Relaxed surfaces of Ca4Ba3ClBrH12 (P-6)

Miller indices refer to the conventional cell with roughly a = 9.9 Å, c = 4.0 Å. A slab's termination, or an adsorbate's site, needn't be the most stable one. Unless it was free, the lattice is the bulk crystal's, which may come from another functional.

A (10-10) slab (6 Ba, 2 Br, 8 Ca, 2 Cl and 24 H atoms), relaxed in r2SCAN with the first 19 atoms held:
42
Lattice="4.0399 0 0 0 9.8951 0 0 0 31.7091" pbc="T T F"
H 0 7.053 12.362
Ba 2.02 1.692 12.519
H 0 3.193 12.97
H 2.02 4.859 13.272
Ba 2.02 7.413 13.887
Cl 0 0 14.408
H 2.02 2.709 14.978
Ca 0 3.943 15.118
H 0 6.283 15.24
H 2.02 8.047 16.469
Ba 2.02 0.79 16.818
H 0 2.526 17.12
Br 2.02 4.948 17.264
Ca 0 7.309 17.468
H 0 9.544 17.892
Ca 0 3.591 19.207
H 2.02 8.45 19.184
H 2.02 1.534 19.338
H 0 6.033 19.434
H 2.02 3.083 7.798
Ba 2.02 5.634 8.421
Br 2.02 9.751 8.567
Ca 0 2.267 8.951
H 0 6.976 9.139
H 0 4.453 9.3
H 2.02 3.327 10.454
Ca 0 8.609 10.628
H 0 1.073 10.887
H 2.02 6.135 10.883
Ca 0 4.983 11.541
H 2.02 9.011 11.761
Ca 0 0.034 20.077
H 2.02 4.073 20.336
H 0 2.128 20.962
Ba 2.02 6.592 21.14
H 0 8.137 21.433
H 2.02 9.859 21.792
Ba 2.02 2.559 22.508
Cl 0 4.966 22.965
Ca 0 8.975 23.435
H 0 1.241 23.739
H 2.02 8.057 23.821

A (10-10) slab (6 Ba, 2 Br, 8 Ca, 2 Cl and 24 H atoms), relaxed in r2SCAN with the first 19 atoms held:
42
Lattice="4.0399 0 0 0 9.8951 0 0 0 31.6468" pbc="T T F"
H 2.02 2.709 12.263
Ca 0 3.943 12.403
H 0 6.283 12.525
H 2.02 8.047 13.755
Ba 2.02 0.79 14.104
H 0 2.526 14.405
Br 2.02 4.948 14.55
Ca 0 7.309 14.753
H 0 9.544 15.177
Ca 0 3.591 16.493
H 2.02 8.45 16.469
H 2.02 1.534 16.623
H 0 6.033 16.719
Ca 0 0 17.406
H 2.02 4.086 17.631
H 0 2.106 18.217
Ba 2.02 6.64 18.374
H 0 8.14 18.825
H 2.02 9.806 19.126
H 2.02 7.026 7.618
H 2.02 3.916 8.144
Ca 0 8.459 8.126
H 0 0.77 8.158
Ca 0 4.882 8.802
H 2.02 9.024 9.176
Ba 2.02 1.709 9.687
H 0 6.915 9.697
H 0 3.2 10.229
H 2.02 4.89 10.671
Ba 2.02 7.404 11.264
Cl 0 0.01 11.662
Ba 2.02 2.467 19.679
Cl 0 4.916 20.338
H 2.02 7.657 20.846
H 0 1.309 20.984
Ca 0 8.846 21.03
H 2.02 3.129 22.287
H 0 7.322 22.669
Ba 2.02 5.807 22.777
Ca 0 2.28 23.013
Br 2.02 0.131 23.362
H 0 4.33 23.876

A (11-20) slab (9 Ba, 3 Br, 12 Ca, 3 Cl and 36 H atoms), relaxed in r2SCAN with the first 28 atoms held:
63
Lattice="4.0399 0 0 0 17.1388 0 0 0 30.9936" pbc="T T F"
Ca 0 0 12.848
Br 2.02 5.713 12.848
Cl 0 11.426 12.848
H 2.02 1.72 12.936
H 0 14.91 13.198
H 2.02 8.795 13.709
Ca 0 3.566 13.852
Ca 0 7.656 14.204
H 2.02 16.202 14.293
H 0 1.418 14.602
H 2.02 13.487 14.696
H 2.02 3.426 15.086
H 0 5.568 15.269
Ba 2.02 10.905 15.33
Ca 0 14.486 15.434
H 0 9.38 15.689
Ba 2.02 0.967 16.103
H 2.02 7.786 16.261
H 0 12.258 16.459
H 0 16.452 16.71
Ba 2.02 5.267 17.005
Cl 0 2.856 17.795
Ca 0 8.569 17.795
Br 2.02 14.282 17.795
H 2.02 10.29 17.884
H 0 6.34 18.146
H 2.02 0.225 18.656
Ca 0 12.136 18.799
Br 2.02 14.202 7.806
H 2.02 0.193 8.752
Ca 0 12.414 9.136
Ca 0 16.217 9.323
H 0 10.267 9.476
H 2.02 4.745 9.631
H 2.02 7.191 9.936
H 2.02 12.076 10.157
Ba 2.02 2.337 10.372
Ca 0 5.981 10.457
H 0 14.245 10.451
H 0 0.814 10.726
Ba 2.02 9.451 11.072
H 2.02 16.347 11.312
H 0 3.597 11.515
H 0 7.926 11.833
Ba 2.02 13.848 12.149
Ca 0 16.194 19.136
H 2.02 7.658 19.192
H 0 9.984 19.576
H 2.02 4.978 19.696
H 2.02 11.978 20.028
Ca 0 5.921 20.278
H 0 14.073 20.267
Ba 2.02 2.405 20.362
H 0 0.808 20.579
Ba 2.02 9.516 21.106
H 2.02 16.179 21.137
H 0 3.859 21.227
H 0 7.759 21.51
Ba 2.02 13.671 22.011
Ca 0 17.11 22.572
Cl 0 11.359 22.748
H 2.02 1.045 22.912
H 0 15.016 23.143

A (21-30) slab (12 Ba, 4 Br, 16 Ca, 4 Cl and 48 H atoms), relaxed in r2SCAN with the first 45 atoms held:
84
Lattice="4.0399 0 0 0 26.18 0 0 0 31.3273" pbc="T T F"
Cl 0 18.7 12.219
H 2.02 15.953 12.567
H 0 2.004 12.683
Ca 0 14.742 12.838
H 2.02 10.422 12.905
H 0 22.055 13.222
Ca 0 24.31 13.298
Ba 2.02 7.815 13.439
H 0 12.49 13.489
H 0 6.075 13.722
H 2.02 25.982 13.711
Br 2.02 3.74 14.378
H 2.02 20.375 14.423
H 2.02 23.117 14.54
H 0 16.154 14.622
Ba 2.02 17.719 14.558
H 2.02 14.481 14.883
Ca 0 1.442 14.958
Ba 2.02 11.866 15.137
Ca 0 21.216 15.337
H 0 25.371 15.29
Cl 0 9.35 15.458
H 2.02 6.603 15.806
H 0 18.834 15.922
H 2.02 1.072 16.144
Ca 0 5.392 16.077
H 0 12.705 16.46
Ca 0 14.96 16.537
H 0 3.14 16.728
Ba 2.02 24.645 16.678
H 2.02 16.632 16.949
H 0 22.905 16.961
Br 2.02 20.57 17.617
H 2.02 11.025 17.662
Ba 2.02 8.369 17.796
H 2.02 13.767 17.779
H 0 6.804 17.861
H 2.02 5.131 18.122
Ca 0 18.272 18.197
Ba 2.02 2.516 18.376
H 0 16.021 18.529
Ca 0 11.866 18.576
Cl 0 0 18.696
H 2.02 23.433 19.045
H 0 9.484 19.161
Br 2.02 22.293 7.825
H 0 18.096 8.643
Ca 0 20.298 8.797
H 2.02 25.256 9.321
H 2.02 19.746 9.741
Ca 0 24.059 9.689
Ba 2.02 17.022 10.173
H 0 21.883 10.405
H 0 15.679 10.796
Br 2.02 12.931 10.918
H 2.02 3.437 11
Ba 2.02 0.944 11.32
H 0 25.527 11.379
H 2.02 23.801 11.627
H 2.02 5.809 11.818
Ca 0 10.974 11.894
H 0 8.8 11.965
Ba 2.02 21.205 11.998
Ca 0 4.535 12.052
Ca 0 22.194 19.3
H 2.02 17.882 19.37
Ca 0 5.815 19.765
H 0 3.573 19.862
Ba 2.02 15.277 19.972
H 0 19.89 19.996
H 2.02 6.8 20.137
H 0 13.469 20.074
H 2.02 1.618 20.8
H 0 23.635 21.043
Ba 2.02 25.24 21.123
H 2.02 21.797 21.241
Ba 2.02 19.181 21.638
Ca 0 2.499 21.884
Cl 0 16.769 21.92
H 0 0.294 22.317
H 2.02 3.609 22.378
Ca 0 22.451 22.849
H 0 20.284 22.996
H 2.02 23.413 23.392

A (0001) slab (9 Ba, 3 Br, 12 Ca, 3 Cl and 36 H atoms), relaxed in r2SCAN with the first 21 atoms held:
63
Lattice="9.8951 0 0 -4.9476 8.5694 0 0 0 25.8998" pbc="T T F"
H 8.361 0.783 11.94
H 1.445 0.937 11.94
Br 4.948 2.856 11.94
Ba -0.79 3.303 11.94
H 1.848 3.651 11.94
H -2.709 5.143 11.94
Ba 2.482 6.234 11.94
H 5.036 6.849 11.94
Ba -1.692 7.602 11.94
H 0.861 8.344 11.94
Ca 0 0 13.96
H 3.862 0.687 13.96
Ca 6.304 0.914 13.96
H 0.351 2.229 13.96
Ca 2.587 2.653 13.96
H 7.369 3.001 13.96
H 3.612 4.881 13.96
Ca 5.952 5.003 13.96
Cl 0 5.713 13.96
H -3.193 7.151 13.96
H 2.842 7.759 13.96
Br 4.948 2.856 7.789
Ba -0.854 3.153 7.911
H 1.619 3.871 7.907
H -2.405 5.232 7.907
Ba 2.644 6.253 7.911
Ba -1.79 7.733 7.911
H 0.786 8.036 7.907
H 8.284 0.804 8.434
H 1.502 0.993 8.434
H 5.057 6.772 8.434
Ca 6.309 0.886 9.751
Ca 2.56 2.663 9.751
Ca 5.974 5.021 9.751
H 3.897 0.63 9.893
H 0.282 2.316 9.944
H 7.401 3.06 9.893
H 3.544 4.88 9.893
Cl 0 5.713 9.925
H -3.083 7.167 9.944
H 2.8 7.656 9.944
Ca 0 0 9.997
Br 4.948 2.856 15.89
H 1.85 3.651 15.953
H -2.711 5.142 15.953
H 0.861 8.346 15.953
H 8.333 0.824 16.116
H 1.494 0.941 16.116
Ba -0.778 3.354 16.088
Ba 2.432 6.219 16.088
H 5.015 6.805 16.116
Ba -1.654 7.566 16.088
Ca 0 0 17.709
Ca 6.297 0.95 17.76
Ca 2.622 2.641 17.76
Ca 5.924 4.978 17.76
Cl 0 5.713 17.939
H 4.044 0.939 18.161
H 7.06 3.033 18.161
H 3.738 4.598 18.161
H 0.548 2.066 18.302
H -3.433 7.062 18.302
H 2.884 8.011 18.302

A (0001) slab (18 Ba, 6 Br, 24 Ca, 6 Cl and 72 H atoms), relaxed in r2SCAN with the first 62 atoms held:
126
Lattice="9.8951 0 0 0 17.1388 0 0 0 27.9197" pbc="T T F"
H 8.361 0.783 11.94
H 1.445 0.937 11.94
Br 4.948 2.856 11.94
Ba 9.105 3.303 11.94
H 1.848 3.651 11.94
H 7.186 5.143 11.94
Ba 2.482 6.234 11.94
H 5.036 6.849 11.94
Ba 8.203 7.602 11.94
H 0.861 8.344 11.94
H 3.413 9.353 11.94
H 6.393 9.506 11.94
Br 0 11.426 11.94
Ba 4.158 11.872 11.94
H 6.796 12.221 11.94
H 2.238 13.713 11.94
Ba 7.43 14.803 11.94
H 0.089 15.419 11.94
Ba 3.255 16.171 11.94
H 5.809 16.914 11.94
Ca 0 0 13.96
H 3.862 0.687 13.96
Ca 6.304 0.914 13.96
H 0.351 2.229 13.96
Ca 2.587 2.653 13.96
H 7.369 3.001 13.96
H 3.612 4.881 13.96
Ca 5.952 5.003 13.96
Cl 0 5.713 13.96
H 6.702 7.151 13.96
H 2.842 7.759 13.96
Ca 4.948 8.569 13.96
H 8.81 9.257 13.96
Ca 1.357 9.483 13.96
H 5.298 10.798 13.96
Ca 7.534 11.222 13.96
H 2.421 11.57 13.96
H 8.559 13.451 13.96
Ca 1.004 13.572 13.96
Cl 4.948 14.282 13.96
H 1.755 15.72 13.96
H 7.789 16.328 13.96
H 8.361 0.783 15.98
H 1.445 0.937 15.98
Br 4.948 2.856 15.98
Ba 9.105 3.303 15.98
H 1.848 3.651 15.98
H 7.186 5.143 15.98
Ba 2.482 6.234 15.98
H 5.036 6.849 15.98
Ba 8.203 7.602 15.98
H 0.861 8.344 15.98
H 3.413 9.353 15.98
H 6.393 9.506 15.98
Br 0 11.426 15.98
Ba 4.158 11.872 15.98
H 6.796 12.221 15.98
H 2.238 13.713 15.98
Ba 7.43 14.803 15.98
H 0.089 15.419 15.98
Ba 3.255 16.171 15.98
H 5.809 16.914 15.98
H 5.712 16.885 7.788
Ba 4.181 11.683 7.925
Br 9.746 11.803 7.904
H 2.583 13.9 7.937
Ba 7.663 14.773 7.852
Ba 2.925 16.392 7.875
H 0.164 15.973 7.96
H 6.613 12.501 8.226
H 6.046 9.697 8.299
H 3.197 9.582 8.619
H 1.287 1.265 9.038
H 3.867 4.415 9.553
Ca 7.443 10.864 9.648
H 7.135 2.917 9.739
H 6.442 7.027 9.719
H 7.729 16.495 9.688
H 3.89 0.814 9.777
Ca 1.19 13.51 9.837
Ca 6.166 0.836 9.915
H 8.988 9.215 9.94
H 2.491 11.67 9.916
H 9.012 14.432 9.901
Cl 4.965 14.532 9.862
H 1.846 15.68 9.927
H 2.811 7.667 9.966
Ca 4.831 8.62 9.966
Ca 1.418 9.471 9.987
H 5.199 10.888 10
Ca 2.61 2.661 10.144
Ca 5.997 4.955 10.092
Cl 0.034 5.488 10.054
Ca 9.867 16.821 10.143
Ca 4.919 8.252 17.776
Ca 7.558 11.231 17.775
Ca 1.049 13.525 17.828
Ca 6.365 0.901 17.933
H 0.252 2.319 17.92
Cl 4.982 14.057 17.866
Ca 9.778 0.05 17.954
H 4.04 0.645 17.979
H 7.438 3.1 18.004
H 4.065 5.863 18.019
H 6.794 7.11 17.993
Ca 1.218 9.405 18.005
H 7.758 16.236 17.954
Ca 6.138 4.941 18.083
Cl 0.018 5.962 18.058
H 8.838 9.383 18.143
H 2.781 7.926 18.232
H 2.187 11.486 18.181
H 1.495 15.596 18.2
Ca 2.495 2.295 18.272
H 8.815 12.985 18.367
H 6.234 9.835 18.882
H 8.144 1.013 19.301
H 1.098 1.127 19.621
H 1.665 3.931 19.694
Ba 9.128 3.114 19.995
Br 4.799 3.234 20.015
H 7.53 5.331 19.982
H 5.112 7.403 19.959
Ba 7.872 7.822 20.045
Ba 2.716 6.203 20.067
H 0.765 8.315 20.132
